Relaxed crystal structures

TlCuF3 (I4/mcm), relaxed in r2SCAN+rVV10:
{"group": "I4/mcm", "cell": {"a": 5.982, "c": 7.821}, "sites": [["Tl", "4a", 0, 0, 0.25], ["Cu", "4d", 0, 0.5, 0], ["F", "4b", 0, 0.5, 0.25], ["F", "8h", 0.2225, 0.7225, 0]]}

TlCuCrF6 (C2/c), relaxed in r2SCAN+rVV10:
{"group": "I2/a", "cell": {"a": 6.889, "b": 10.379, "c": 7.326, "beta": 92.4}, "sites": [["Tl", "4e", 0.25, 0.6523, 0], ["Cu", "4a", 0, 0, 0], ["Cr", "4d", 0.25, 0.25, 0.25], ["F", "4e", 0.25, 0.9236, 0], ["F", "4e", 0.25, 0.3046, 0], ["F", "8f", 0.076, 0.1108, 0.2019], ["F", "8f", 0.0301, 0.147, 0.783]]}

Tl2Cu3FeSe4 (P42/mcm), relaxed in r2SCAN+rVV10:
{"group": "P4_2/mcm", "cell": {"a": 5.55, "c": 13.775}, "sites": [["Tl", "4j", 0.2503, 0.2503, 0.5], ["Fe", "2b", 0, 0, 0.25], ["Cu", "2d", 0.5, 0.5, 0.25], ["Cu", "4e", 0, 0.5, 0.25], ["Se", "8o", 0.2449, 0.2449, 0.143]]}

TlCuMn2Te3 (Cmme), relaxed in r2SCAN+rVV10:
{"group": "Cmme", "cell": {"a": 8.56, "b": 8.348, "c": 10.747}, "sites": [["Tl", "4d", 0, 0, 0.5], ["Cu", "4g", 0, 0.25, 0.1675], ["Mn", "8l", 0.25, 0, 0.1581], ["Te", "4c", 0, 0, 0], ["Te", "8n", 0.2475, 0.25, 0.3103]]}

TlCuFe2Se4 (P4122), relaxed in r2SCAN+rVV10:
{"group": "P4_122", "cell": {"a": 5.441, "c": 27.318}, "sites": [["Tl", "4c", 0.2317, 0.2317, 0.375], ["Cu", "4a", 0, 0.5342, 0], ["Fe", "4a", 0, 0.036, 0], ["Fe", "4b", 0.5, 0.5278, 0], ["Se", "8d", 0.2549, 0.2775, 0.052], ["Se", "8d", 0.7425, 0.7899, 0.0511]]}

TlBiCu2O4 (Imm2), relaxed in r2SCAN+rVV10:
{"group": "Imm2", "cell": {"a": 8.771, "b": 5.358, "c": 4.722}, "sites": [["Bi", "2a", 0, 0, 0.73], ["Tl", "2b", 0, 0.5, 0.1877], ["Cu", "4c", 0.2582, 0, 0.2532], ["O", "8e", 0.1606, 0.2434, 0.5007]]}

Tl2CuMnCl6 (Pbam), relaxed in r2SCAN+rVV10:
{"group": "Pbam", "cell": {"a": 6.912, "b": 6.922, "c": 9.74}, "sites": [["Tl", "4e", 0, 0, 0.2304], ["Cu", "2c", 0, 0.5, 0], ["Mn", "2d", 0, 0.5, 0.5], ["Cl", "4f", 0, 0.5, 0.2497], ["Cl", "4g", 0.2323, 0.2696, 0], ["Cl", "4h", 0.2106, 0.2089, 0.5]]}

Tl2CuNiF6 (P4/mbm), relaxed in r2SCAN+rVV10:
{"group": "P4/mbm", "cell": {"a": 5.815, "c": 8.037}, "sites": [["Tl", "4e", 0, 0, 0.2498], ["Cu", "2d", 0, 0.5, 0], ["Ni", "2c", 0, 0.5, 0.5], ["F", "4f", 0, 0.5, 0.2514], ["F", "4g", 0.227, 0.727, 0], ["F", "4h", 0.25, 0.75, 0.5]]}

TlCuF5 (C2/c), relaxed in r2SCAN+rVV10:
{"group": "C2/c", "cell": {"a": 8.296, "b": 6.901, "c": 7.096, "beta": 110.34}, "sites": [["Tl", "4e", 0, 0.5566, 0.25], ["Cu", "4a", 0, 0, 0], ["F", "4e", 0, 0.896, 0.25], ["F", "8f", -0.0476, 0.3222, 0.0257], ["F", "8f", 0.2268, 1.0858, 0.1289]]}
